Relaxed crystal structures

YCo4Ge2 (P42/mnm), relaxed in r2SCAN:
{"group": "P4_2/mnm", "cell": {"a": 7.141, "c": 3.882}, "sites": [["Y", "2a", 0, 0, 0], ["Co", "8i", 0.1431, 0.5899, 0], ["Ge", "4f", 0.2846, 0.2846, 0]]}

YNi2O4 (I41/a), relaxed in r2SCAN:
{"group": "I4_1/a", "origin": 2, "cell": {"a": 5.554, "c": 9.508}, "sites": [["Y", "4b", 0, 0.25, 0.625], ["Ni", "8c", 0, 0, 0], ["O", "16f", 0.1453, -0.0384, 0.1752]]}

YCo2O4 (I41/a), relaxed in r2SCAN:
{"group": "I4_1/a", "origin": 2, "cell": {"a": 5.558, "c": 9.647}, "sites": [["Y", "4b", 0, 0.25, 0.625], ["Co", "8c", 0, 0, 0], ["O", "16f", 0.1479, -0.036, 0.1774]]}
